Relaxed structures from a DFT study of these cases:
- HfCl4 adsorbed on a full inhibitor layer of butanethiol (bound by BuSH + OH* → C4H9S* + H2O; 5.6 per nm²) on Cu2O(100) with 5.6 bridging OH per nm² (a model of copper's native oxide)
- the reaction [C4H9S]* + HfCl4 → Cl* + [C4H9S]HfCl3 at a full inhibitor layer of butanethiol (bound by BuSH + OH* → C4H9S* + H2O; 5.6 per nm²) on Cu2O(100) with 5.6 bridging OH per nm² (a model of copper's native oxide)
- the reaction HfCl4 → HfCl3* + Cl* at a full inhibitor layer of butanethiol (bound by BuSH + OH* → C4H9S* + H2O; 5.6 per nm²) on Cu2O(100) with 5.6 bridging OH per nm² (a model of copper's native oxide)
- HfCl4 adsorbed on a full inhibitor layer of butanethiol (bound by BuSH + OH* → C4H9S* + H2O; 5.6 per nm²), less one molecule per cell, on Cu2O(100) with 5.6 bridging OH per nm² (a model of copper's native oxide)
- the reaction HfCl4 → HfCl3* + Cl* at a full inhibitor layer of butanethiol (bound by BuSH + OH* → C4H9S* + H2O; 5.6 per nm²), less one molecule per cell, on Cu2O(100) with 5.6 bridging OH per nm² (a model of copper's native oxide)
- the reaction O-H* + HfCl4 → O-HfCl3* + HCl at a full inhibitor layer of butanethiol (bound by BuSH + OH* → C4H9S* + H2O; 5.6 per nm²), less one molecule per cell, on Cu2O(100) with 5.6 bridging OH per nm² (a model of copper's native oxide)
- the reaction [C4H9S]* + HfCl4 → Cl* + [C4H9S]HfCl3 at a full inhibitor layer of butanethiol (bound by BuSH + OH* → C4H9S* + H2O; 5.6 per nm²), less one molecule per cell, on Cu2O(100) with 5.6 bridging OH per nm² (a model of copper's native oxide)

They can include metastable forms and reference structures, such as a clean host or a free molecule. Learned potentials proposed many of the starting structures, and made any amorphous part.

A slab (C28Cl4Cu64H72HfO33S7), relaxed in r2SCAN+rVV10 with the first 56 atoms held:
209
Lattice="11.9648 0 0 0 11.9648 0 0 0 32.5" pbc="T T F"
H 2.984 0.804 6.008
H 8.967 0.816 6.012
H 5.975 3.802 6.002
H 11.955 3.81 6.005
H 2.991 6.791 6.003
H 8.97 6.787 6
H 5.982 9.79 6.003
H 11.963 9.783 6.015
O 5.976 2.989 6.521
O 11.957 2.994 6.521
O 2.989 5.976 6.522
O 8.971 5.975 6.521
O 5.98 8.975 6.521
O 11.962 8.967 6.53
O 2.984 11.954 6.526
O 8.966 11.963 6.525
Cu 1.565 0.014 7.71
Cu 4.402 0.014 7.711
Cu 7.549 0.019 7.711
Cu 10.384 0.017 7.71
Cu 1.411 3.013 7.706
Cu 4.558 3.011 7.706
Cu 7.394 3.013 7.707
Cu 10.54 3.014 7.707
Cu 1.57 6.001 7.707
Cu 4.406 5.999 7.708
Cu 7.552 5.999 7.706
Cu 10.388 6.001 7.708
Cu 1.416 8.988 7.714
Cu 4.563 8.997 7.707
Cu 7.397 8.995 7.708
Cu 10.542 8.988 7.713
O 5.975 0.001 8.656
O 2.984 2.989 8.651
O 8.967 2.991 8.653
O 5.98 5.982 8.652
O 11.962 5.983 8.652
O 2.992 8.972 8.655
O 8.968 8.971 8.656
O 11.957 11.963 8.655
Cu 2.983 1.487 9.713
Cu 5.978 1.505 9.71
Cu 8.969 1.488 9.714
Cu 11.959 1.503 9.708
Cu 2.985 4.491 9.708
Cu 5.98 4.481 9.716
Cu 8.97 4.493 9.71
Cu 11.96 4.482 9.714
Cu 2.989 7.469 9.715
Cu 5.978 7.486 9.708
Cu 8.969 7.469 9.718
Cu 11.961 7.485 9.71
Cu 2.986 10.476 9.71
Cu 5.977 10.463 9.717
Cu 8.969 10.476 9.71
Cu 11.958 10.46 9.715
O 8.965 -0.001 10.794
O 5.949 2.99 10.792
O 11.936 2.993 10.79
O 3.037 5.977 10.788
O 8.978 5.979 10.787
O 5.987 8.969 10.788
O 11.963 8.969 10.791
O 3.024 11.96 10.798
Cu 10.475 0.04 11.842
Cu 1.476 2.926 11.841
Cu 4.543 5.927 11.842
Cu 1.542 5.968 11.849
Cu 10.483 5.974 11.835
Cu 1.527 0.022 11.862
Cu 7.497 0.011 11.899
Cu 4.502 2.916 11.921
Cu 7.41 2.956 11.895
Cu 10.444 2.964 11.865
Cu 7.512 5.928 11.883
Cu 1.497 9.012 11.852
Cu 4.514 9.011 11.882
Cu 7.479 9.025 11.854
Cu 10.485 9.024 11.878
Cu 4.512 11.962 11.883
O 0.012 0.086 12.89
O 2.961 2.802 12.906
O 8.93 2.924 12.907
O 6.019 5.831 12.926
O 0.024 5.96 12.87
O 2.994 9.06 12.904
O 8.972 9.106 12.906
O 6.003 0.062 12.957
Cu 0.237 4.389 13.849
Cu 3.251 7.441 13.782
Cu 6.167 7.498 13.771
Cu 9.068 7.465 13.796
Cu 5.935 4.195 13.856
Cu 3.146 4.369 13.894
Cu 9.185 4.481 13.874
Cu 0.172 7.534 13.852
Cu 0.137 10.464 13.865
Cu 9.236 10.68 13.879
Cu 3.184 1.302 13.994
Cu 9.157 1.435 13.989
Cu 0.156 1.604 13.963
Cu 6.018 1.641 13.952
Cu 6.056 10.462 13.966
Cu 3.195 10.55 14.006
S 3.713 5.932 15.208
S 9.533 6.015 15.287
S 6.608 8.916 15.308
S 0.579 8.995 15.341
S 0.756 3.042 15.419
S 9.748 0.051 15.479
Cl 6.286 2.965 15.642
S 3.674 11.916 15.574
H 7.213 5.769 15.981
H 10.224 8.754 16.017
H 1.483 5.893 16.137
H 1.342 11.801 16.246
H 4.396 8.977 16.303
H 10.49 2.929 16.366
C 8.139 6.044 16.493
C 2.469 6.14 16.54
C 11.149 9.008 16.543
H 7.618 0.368 16.63
C 5.361 8.577 16.624
C 11.455 3.284 16.738
H 5.28 7.489 16.677
H 8.201 10.667 16.714
C 2.278 0.017 16.781
H 8.049 7.087 16.805
H 2.468 7.205 16.788
C 8.497 11.713 16.813
H 11.379 4.364 16.886
H 11.066 10.041 16.885
H 2.26 1.042 17.157
H 8.428 4.097 17.346
H 11.42 7.034 17.336
H 2.782 4.238 17.49
H 2.515 9.973 17.488
C 8.424 5.143 17.674
C 11.412 8.067 17.7
C 2.8 5.302 17.757
H 11.769 1.494 17.878
H 5.749 10.237 17.936
C 2.478 10.985 17.907
C 11.857 2.577 18.019
C 5.797 9.142 17.96
H 9.429 5.355 18.056
H 3.819 5.528 18.095
H 0.444 8.267 18.107
H 6.849 8.883 18.131
C 9.123 0.004 18.175
H 0.947 2.777 18.238
H 10.146 11.574 18.181
H 9.214 1.081 18.349
H 5.072 2.871 18.34
H 6.404 5.12 18.423
H 9.376 8.026 18.398
H 3.446 11.167 18.391
H 0.8 5.337 18.536
H 0.405 10.861 18.466
C 7.413 5.336 18.798
C 10.374 8.232 18.804
C 1.809 5.585 18.879
H 3.901 8.775 18.916
C 1.366 11.073 18.949
H 9.948 2.881 18.961
H 7.409 6.391 19.099
H 1.801 6.662 19.083
C 4.962 8.595 19.113
H 10.361 9.28 19.122
H 8.189 10.258 19.055
C 11.005 3.022 19.202
H 5.085 7.505 19.153
H 1.301 0.137 19.318
O 4.92 2.798 19.285
H 11.131 4.101 19.348
C 8.343 11.31 19.308
H 7.345 11.753 19.385
H 7.686 3.402 19.745
H 10.651 6.288 19.73
H 1.624 9.088 19.793
H 2.181 3.76 19.979
C 7.727 4.464 20.006
C 10.637 7.344 20.012
C 1.577 10.129 20.124
C 2.13 4.839 20.16
H 11.268 1.209 20.357
H 8.731 4.667 20.386
H 5.214 10.293 20.443
C 11.351 2.289 20.489
H 11.605 7.575 20.464
C 5.352 9.207 20.451
H 3.091 5.171 20.556
H 2.512 10.353 20.641
H 10.061 10.964 20.582
C 9.06 11.4 20.647
H 6.405 9.016 20.676
H 0.408 2.504 20.801
H 7.028 4.648 20.824
H 9.871 7.473 20.78
H 1.38 5.006 20.936
H 0.767 10.211 20.853
H 9.173 0.471 20.969
Hf 4.758 2.488 21.128
H 10.685 2.578 21.305
H 4.756 8.801 21.27
H 8.513 10.869 21.427
Cl 2.839 1.247 21.536
Cl 6.493 1.146 21.853
Cl 4.802 4.376 22.498

A slab (C28Cl4Cu64H72HfO33S7), relaxed in r2SCAN+rVV10 with the first 56 atoms held:
209
Lattice="11.9648 0 0 0 11.9648 0 0 0 32.5" pbc="T T F"
H 2.984 0.804 6.008
H 8.967 0.816 6.012
H 5.975 3.802 6.002
H 11.955 3.81 6.005
H 2.991 6.791 6.003
H 8.97 6.787 6
H 5.982 9.79 6.003
H 11.963 9.783 6.015
O 5.976 2.989 6.521
O 11.957 2.994 6.521
O 2.989 5.976 6.522
O 8.971 5.975 6.521
O 5.98 8.975 6.521
O 11.962 8.967 6.53
O 2.984 11.954 6.526
O 8.966 11.963 6.525
Cu 1.565 0.014 7.71
Cu 4.402 0.014 7.711
Cu 7.549 0.019 7.711
Cu 10.384 0.017 7.71
Cu 1.411 3.013 7.706
Cu 4.558 3.011 7.706
Cu 7.394 3.013 7.707
Cu 10.54 3.014 7.707
Cu 1.57 6.001 7.707
Cu 4.406 5.999 7.708
Cu 7.552 5.999 7.706
Cu 10.388 6.001 7.708
Cu 1.416 8.988 7.714
Cu 4.563 8.997 7.707
Cu 7.397 8.995 7.708
Cu 10.542 8.988 7.713
O 5.975 0.001 8.656
O 2.984 2.989 8.651
O 8.967 2.991 8.653
O 5.98 5.982 8.652
O 11.962 5.983 8.652
O 2.992 8.972 8.655
O 8.968 8.971 8.656
O 11.957 11.963 8.655
Cu 2.983 1.487 9.713
Cu 5.978 1.505 9.71
Cu 8.969 1.488 9.714
Cu 11.959 1.503 9.708
Cu 2.985 4.491 9.708
Cu 5.98 4.481 9.716
Cu 8.97 4.493 9.71
Cu 11.96 4.482 9.714
Cu 2.989 7.469 9.715
Cu 5.978 7.486 9.708
Cu 8.969 7.469 9.718
Cu 11.961 7.485 9.71
Cu 2.986 10.476 9.71
Cu 5.977 10.463 9.717
Cu 8.969 10.476 9.71
Cu 11.958 10.46 9.715
O 5.929 2.991 10.789
O 11.956 2.989 10.788
O 3.034 5.977 10.791
O 8.985 5.978 10.79
O 0.027 8.969 10.792
O 5.966 8.971 10.79
O 3.016 11.962 10.796
O 8.965 11.963 10.791
Cu 10.451 2.981 11.839
Cu 10.499 5.962 11.831
Cu 7.472 8.976 11.838
Cu 10.471 11.947 11.844
Cu 4.502 0.017 11.879
Cu 7.495 0.024 11.892
Cu 1.482 2.971 11.858
Cu 4.492 2.981 11.932
Cu 7.4 2.992 11.876
Cu 1.55 5.962 11.867
Cu 4.526 5.977 11.864
Cu 7.514 5.972 11.885
Cu 1.52 8.976 11.863
Cu 4.505 8.986 11.901
Cu 10.499 8.977 11.859
Cu 1.526 11.955 11.869
O 5.995 0.102 12.942
O 2.959 2.968 12.935
O 8.931 2.979 12.868
O 0.033 5.927 12.883
O 6.016 5.926 12.932
O 3 9 12.942
O 8.979 8.985 12.874
O 0.008 11.935 12.892
Cu 9.19 1.423 13.846
Cu 5.984 4.283 13.844
Cu 9.146 7.38 13.813
Cu 0.164 1.513 13.924
Cu 5.998 1.722 13.883
Cu 0.164 4.374 13.907
Cu 3.236 4.522 13.924
Cu 9.212 4.514 13.87
Cu 3.163 7.421 13.921
Cu 0.213 7.477 13.902
Cu 6.178 7.502 13.912
Cu 0.201 10.365 13.877
Cu 6.158 10.458 13.874
Cu 9.068 10.55 13.888
Cu 3.166 1.431 13.969
Cu 3.212 10.55 13.96
S 9.668 5.976 15.331
S 6.659 9 15.342
S 9.566 0.017 15.387
S 0.645 2.951 15.418
S 3.774 5.989 15.371
S 0.635 8.933 15.392
S 3.674 0.016 15.474
Cl 6.397 3.027 15.584
H 7.38 5.76 16.132
H 10.276 8.699 16.055
H 7.243 11.882 16.1
H 10.312 2.792 16.172
H 4.403 8.758 16.194
H 1.367 11.805 16.193
H 1.567 5.668 16.323
C 8.185 0.157 16.602
C 8.326 6.055 16.592
C 11.191 8.987 16.578
C 5.352 9.071 16.639
C 2.31 0.021 16.716
C 11.261 2.997 16.674
C 2.553 5.879 16.745
H 8.147 1.205 16.908
H 8.247 7.109 16.862
H 11.088 10.034 16.871
H 5.261 10.124 16.909
H 11.232 4.028 17.033
H 2.284 1.036 17.119
H 3.09 3.855 17.169
H 2.523 6.869 17.205
H 11.469 0.998 17.427
H 2.598 9.963 17.374
H 8.445 10.17 17.446
H 8.624 4.142 17.522
H 11.472 7.052 17.468
H 5.709 7.163 17.551
C 2.984 4.796 17.722
C 11.518 2.024 17.809
C 8.659 5.201 17.799
C 11.457 8.103 17.781
C 5.722 8.22 17.837
C 2.545 10.965 17.813
C 8.437 11.211 17.786
H 5.78 2.78 17.86
H 3.977 5.044 18.121
H 9.688 5.407 18.116
H 6.75 8.451 18.139
H 0.569 2.167 18.192
H 0.488 8.329 18.174
H 9.433 11.417 18.194
H 3.511 11.161 18.289
H 0.481 10.796 18.392
H 1.014 4.368 18.468
H 9.42 8.1 18.467
H 6.401 11.174 18.488
H 9.508 2.021 18.587
H 6.686 5.251 18.648
H 3.762 8.21 18.724
O 5.742 2.709 18.822
C 2.001 4.609 18.877
C 10.415 8.319 18.873
C 1.444 11.013 18.868
C 7.398 11.396 18.886
C 10.525 2.21 18.952
C 7.713 5.471 18.961
C 4.788 8.455 19.02
H 10.398 9.381 19.145
H 7.383 0.489 19.174
H 7.736 6.538 19.205
H 1.363 0.069 19.252
H 10.541 3.259 19.269
H 1.463 6.673 19.272
H 4.782 9.522 19.268
H 2.309 3.733 19.461
H 1.736 9.02 19.693
C 1.891 5.817 19.795
H 7.775 9.485 19.838
H 10.813 0.261 19.87
H 10.739 6.422 19.876
H 8.075 3.591 19.971
H 5.18 6.579 20.036
C 1.671 10.056 20.031
C 10.659 7.484 20.121
C 7.682 10.539 20.111
C 10.819 1.318 20.15
C 8.059 4.66 20.198
H 2.871 6.11 20.174
C 5.172 7.649 20.251
H 11.805 1.538 20.568
Hf 5.389 2.421 20.637
H 9.052 4.912 20.58
H 11.589 7.774 20.612
H 6.169 7.921 20.605
H 2.603 10.283 20.551
H 8.617 10.841 20.588
H 1.251 5.607 20.653
Cl 3.7 0.841 20.765
H 9.847 7.602 20.843
H 0.859 10.12 20.758
H 10.079 1.46 20.94
H 6.889 10.624 20.856
H 7.35 4.843 21.009
H 4.471 7.817 21.071
Cl 4.548 4.32 21.677
Cl 7.18 1.59 21.877

A slab (C28Cu64H72O33S7), relaxed in r2SCAN+rVV10 with the first 56 atoms held:
204
Lattice="11.9648 0 0 0 11.9648 0 0 0 27.5" pbc="T T F"
H 2.984 0.804 6.008
H 8.967 0.816 6.012
H 5.975 3.802 6.002
H 11.955 3.81 6.005
H 2.991 6.791 6.003
H 8.97 6.787 6
H 5.982 9.79 6.003
H 11.963 9.783 6.015
O 5.976 2.989 6.521
O 11.957 2.994 6.521
O 2.989 5.976 6.522
O 8.971 5.975 6.521
O 5.98 8.975 6.521
O 11.962 8.967 6.53
O 2.984 11.954 6.526
O 8.966 11.963 6.525
Cu 1.565 0.014 7.71
Cu 4.402 0.014 7.711
Cu 7.549 0.019 7.711
Cu 10.384 0.017 7.71
Cu 1.411 3.013 7.706
Cu 4.558 3.011 7.706
Cu 7.394 3.013 7.707
Cu 10.54 3.014 7.707
Cu 1.57 6.001 7.706
Cu 4.406 5.999 7.708
Cu 7.552 5.999 7.706
Cu 10.388 6.001 7.708
Cu 1.416 8.988 7.714
Cu 4.563 8.997 7.706
Cu 7.397 8.995 7.708
Cu 10.542 8.988 7.713
O 5.975 0.001 8.656
O 2.984 2.989 8.651
O 8.967 2.991 8.653
O 5.98 5.982 8.652
O 11.962 5.983 8.652
O 2.992 8.972 8.655
O 8.968 8.971 8.656
O 11.957 11.963 8.655
Cu 2.983 1.487 9.713
Cu 5.978 1.505 9.71
Cu 8.969 1.488 9.714
Cu 11.959 1.503 9.708
Cu 2.985 4.491 9.708
Cu 5.98 4.481 9.716
Cu 8.97 4.493 9.71
Cu 11.96 4.482 9.714
Cu 2.989 7.469 9.715
Cu 5.978 7.486 9.708
Cu 8.969 7.469 9.718
Cu 11.961 7.485 9.71
Cu 2.986 10.476 9.71
Cu 5.977 10.463 9.717
Cu 8.969 10.476 9.71
Cu 11.958 10.46 9.715
O 0.004 2.989 10.784
O 5.92 2.991 10.783
O 3.016 5.978 10.794
O 8.988 5.978 10.791
O 0.041 8.97 10.798
O 5.962 8.97 10.795
O 2.973 11.962 10.795
O 8.992 11.963 10.788
Cu 7.429 2.992 11.826
Cu 10.475 2.981 11.844
Cu 10.496 5.994 11.841
Cu 7.476 8.969 11.838
Cu 4.468 0.003 11.858
Cu 7.505 0.001 11.864
Cu 1.473 2.99 11.877
Cu 4.442 2.99 11.877
Cu 1.54 5.985 11.884
Cu 4.502 5.966 11.876
Cu 7.512 5.971 11.883
Cu 1.528 8.965 11.885
Cu 4.509 8.965 11.923
Cu 10.51 8.978 11.864
Cu 10.476 11.941 11.868
Cu 1.506 11.951 11.898
O 8.944 2.982 12.845
O 5.985 0.007 12.883
O 2.95 2.998 12.946
O 0.022 5.996 12.904
O 6.007 5.96 12.925
O 8.986 8.993 12.878
O 11.961 11.924 12.936
O 3.006 8.964 12.974
Cu 9.083 1.411 13.826
Cu 6.031 1.572 13.843
Cu 9.215 4.535 13.823
Cu 3.134 1.421 13.929
Cu 0.138 1.527 13.929
Cu 0.113 4.416 13.892
Cu 6.021 4.371 13.856
Cu 3.177 4.557 13.948
Cu 9.128 7.416 13.862
Cu 0.211 7.536 13.934
Cu 6.119 7.559 13.886
Cu 0.237 10.36 13.913
Cu 6.137 10.395 13.865
Cu 8.998 10.561 13.895
Cu 3.162 7.379 13.956
Cu 3.177 10.546 13.961
O 6.126 2.963 15.062
S 9.423 0.04 15.408
S 0.553 2.993 15.415
S 9.52 5.96 15.369
S 6.621 8.988 15.386
S 3.622 0.033 15.471
S 3.668 5.963 15.475
S 0.637 8.955 15.465
H 5.316 2.954 15.59
H 7.13 5.915 15.747
H 10.249 8.797 16.037
H 10.209 2.784 16.115
H 7.08 11.879 16.062
H 4.345 8.792 16.203
H 1.32 11.765 16.196
H 1.391 5.744 16.284
C 8.002 5.861 16.405
C 8.004 0.194 16.578
C 11.138 3.032 16.634
H 7.96 3.732 16.6
C 11.153 9.039 16.602
C 2.251 0.063 16.704
C 5.297 9.066 16.665
H 7.933 1.252 16.84
C 2.354 5.923 16.768
H 11.071 10.081 16.921
H 2.17 1.101 17.035
H 11.064 4.069 16.971
H 8 6.763 17.019
H 5.233 10.112 16.966
H 2.331 6.921 17.211
H 2.703 3.88 17.256
C 7.945 4.61 17.254
H 11.398 1.056 17.424
H 5.818 4.774 17.429
H 11.407 7.074 17.418
H 5.578 7.121 17.514
H 2.605 10.068 17.498
H 8.236 10.237 17.488
C 11.391 2.088 17.794
C 2.669 4.838 17.786
C 11.324 8.104 17.782
C 5.632 8.164 17.838
C 8.25 11.289 17.797
H 8.824 4.553 17.904
C 2.531 11.096 17.867
H 6.372 2.459 18.15
C 6.672 4.597 18.093
H 0.419 2.281 18.214
H 3.667 5.009 18.205
H 9.219 8.075 18.192
H 6.668 8.345 18.151
H 9.259 11.485 18.18
H 0.295 8.337 18.304
H 3.504 11.345 18.309
H 9.35 2.029 18.466
H 0.638 4.741 18.504
H 0.485 10.908 18.5
H 6.225 11.347 18.53
H 3.674 8.172 18.731
C 6.471 3.293 18.849
H 6.698 5.437 18.795
C 10.151 8.216 18.751
C 10.339 2.241 18.887
C 1.65 4.761 18.925
C 1.451 11.185 18.939
C 7.237 11.523 18.912
C 4.706 8.388 19.028
H 7.265 0.612 19.21
H 10.31 3.288 19.214
H 10.107 9.235 19.152
H 1.346 0.261 19.261
H 4.725 9.447 19.307
H 1.782 3.808 19.446
H 7.322 3.083 19.502
H 5.573 3.317 19.47
H 10.281 6.191 19.508
H 1.616 6.869 19.465
H 10.652 0.295 19.799
C 1.769 5.895 19.934
C 10.226 7.213 19.892
H 1.824 9.254 19.864
H 7.488 9.586 19.858
H 5.024 6.472 19.996
C 10.592 1.345 20.093
C 1.736 10.305 20.149
C 7.496 10.644 20.128
C 5.083 7.537 20.233
H 2.759 5.9 20.394
H 9.351 7.281 20.543
H 11.114 7.384 20.505
H 11.535 1.602 20.581
H 6.106 7.747 20.555
H 2.675 10.592 20.629
H 8.475 10.864 20.564
H 1.029 5.797 20.73
H 9.795 1.44 20.833
H 0.942 10.383 20.895
H 6.744 10.796 20.905
H 4.42 7.728 21.079

A slab (C24ClCu64H63O33S6), relaxed in r2SCAN+rVV10 with the first 56 atoms held:
191
Lattice="11.9648 0 0 0 11.9648 0 0 0 32.5" pbc="T T F"
H 2.984 0.804 6.008
H 8.967 0.816 6.012
H 5.975 3.802 6.002
H 11.955 3.81 6.005
H 2.991 6.791 6.003
H 8.97 6.787 6
H 5.982 9.79 6.003
H 11.963 9.783 6.015
O 5.976 2.989 6.521
O 11.957 2.994 6.521
O 2.989 5.976 6.522
O 8.971 5.975 6.521
O 5.98 8.975 6.521
O 11.962 8.967 6.53
O 2.984 11.954 6.526
O 8.966 11.963 6.525
Cu 1.565 0.014 7.71
Cu 4.402 0.014 7.711
Cu 7.549 0.019 7.711
Cu 10.384 0.017 7.71
Cu 1.411 3.013 7.706
Cu 4.558 3.011 7.706
Cu 7.394 3.013 7.707
Cu 10.54 3.014 7.707
Cu 1.57 6.001 7.707
Cu 4.406 5.999 7.708
Cu 7.552 5.999 7.706
Cu 10.388 6.001 7.708
Cu 1.416 8.988 7.714
Cu 4.563 8.997 7.707
Cu 7.397 8.995 7.708
Cu 10.542 8.988 7.713
O 5.975 0.001 8.656
O 2.984 2.989 8.651
O 8.967 2.991 8.653
O 5.98 5.982 8.652
O 11.962 5.983 8.652
O 2.992 8.972 8.655
O 8.968 8.971 8.656
O 11.957 11.963 8.655
Cu 2.983 1.487 9.713
Cu 5.978 1.505 9.71
Cu 8.969 1.488 9.714
Cu 11.959 1.503 9.708
Cu 2.985 4.491 9.708
Cu 5.98 4.481 9.716
Cu 8.97 4.493 9.71
Cu 11.96 4.482 9.714
Cu 2.989 7.469 9.715
Cu 5.978 7.486 9.708
Cu 8.969 7.469 9.718
Cu 11.961 7.485 9.71
Cu 2.986 10.476 9.71
Cu 5.977 10.463 9.717
Cu 8.969 10.476 9.71
Cu 11.958 10.46 9.715
O 8.967 -0.001 10.786
O 5.965 2.99 10.779
O 11.93 2.99 10.78
O 2.991 5.977 10.794
O 8.969 5.978 10.792
O 0.038 8.97 10.806
O 5.996 8.971 10.8
O 2.982 11.961 10.79
Cu 1.464 2.966 11.829
Cu 4.463 2.966 11.831
Cu 10.46 11.908 11.847
Cu 7.446 3.015 11.856
Cu 10.45 3.009 11.86
Cu 1.519 6.014 11.897
Cu 4.484 5.99 11.869
Cu 7.497 5.99 11.888
Cu 10.456 6.026 11.865
Cu 1.542 8.955 11.878
Cu 4.529 8.95 11.911
Cu 7.501 8.962 11.864
Cu 10.509 8.969 11.882
Cu 1.518 11.91 11.899
Cu 4.461 11.933 11.879
Cu 7.489 11.946 11.87
O 2.959 2.925 12.869
O 8.943 3.035 12.897
O 5.988 6.007 12.923
O 11.953 6.07 12.912
O 9.001 8.97 12.925
O 5.981 11.927 12.905
O 11.947 11.854 12.903
O 3.031 8.955 12.964
Cu 3.001 1.294 13.785
Cu 5.977 1.542 13.833
Cu 9.182 1.458 13.841
Cu 5.95 4.39 13.812
Cu 3.092 4.54 13.812
Cu 3.027 10.627 13.819
Cu 0.114 1.476 13.873
Cu 0.153 4.473 13.85
Cu 9.163 4.587 13.893
Cu 3.064 7.348 13.934
Cu 9.058 7.402 13.944
Cu 6.177 7.596 13.89
Cu 0.254 10.338 13.944
Cu 9.034 10.55 13.926
Cu 0.231 7.561 13.996
Cu 6.225 10.415 13.956
O 5.976 2.962 15.004
S 0.665 2.978 15.266
S 9.561 0.056 15.382
S 3.597 5.878 15.397
Cl 3.284 0.016 15.501
H 5.141 2.973 15.49
S 9.398 5.969 15.495
S 0.706 8.973 15.518
S 6.557 8.975 15.48
H 6.994 5.944 15.777
H 4.171 9.052 15.932
H 10.319 8.999 16.109
H 7.275 0.107 16.223
H 10.431 2.838 16.271
H 1.346 5.917 16.305
H 7.757 3.7 16.527
C 7.836 5.836 16.467
C 5.057 8.927 16.559
C 8.255 0.314 16.663
C 11.434 3.03 16.66
C 2.321 5.619 16.702
C 11.244 9.094 16.681
H 8.295 1.375 16.921
H 2.297 4.541 16.876
H 11.456 4.054 17.046
H 5.026 7.919 16.978
H 7.82 6.702 17.135
H 11.282 10.106 17.092
C 7.716 4.535 17.235
H 5.265 10.965 17.171
H 11.786 1.016 17.3
H 5.582 4.714 17.273
H 11.371 7.053 17.294
C 5.116 9.986 17.639
H 8.291 10.364 17.623
C 11.828 2.025 17.726
H 2.483 7.438 17.828
C 11.32 8.04 17.765
H 2.975 10.071 17.81
H 6.121 2.343 17.902
H 8.554 4.418 17.933
C 8.528 11.404 17.874
H 0.905 2.195 18.024
C 6.386 4.489 17.984
C 2.657 6.367 17.977
H 9.199 8.112 18.068
H 9.6 11.429 18.104
H 3.723 6.25 18.207
H 0.275 8.169 18.348
H 5.983 9.807 18.284
C 3.841 10.021 18.479
H 9.883 1.966 18.637
C 6.126 3.144 18.646
H 6.363 5.289 18.735
C 10.105 8.094 18.685
H 3.862 0.182 18.883
C 10.923 2.114 18.95
H 0.773 5.859 18.89
H 6.69 11.947 18.862
H 3.749 9.084 19.04
H 10.032 5.972 19.093
C 7.751 11.847 19.109
H 5.165 3.128 19.164
C 1.835 5.85 19.155
H 10.107 9.036 19.244
H 2.095 4.801 19.336
H 8.086 0.883 19.4
H 6.902 2.908 19.379
H 10.973 3.129 19.363
C 3.818 11.205 19.437
H 11.257 0.083 19.634
C 10.047 6.915 19.647
C 11.293 1.103 20.026
H 7.581 9.887 20.028
H 2.909 11.214 20.042
H 4.673 11.18 20.118
H 10.919 6.898 20.306
H 9.154 6.95 20.275
H 1.754 7.704 20.277
C 7.924 10.893 20.283
H 0.345 1.276 20.39
C 2.056 6.664 20.423
H 8.975 10.816 20.573
H 3.112 6.665 20.708
H 10.616 1.157 20.881
H 7.361 11.228 21.157
H 1.485 6.265 21.263
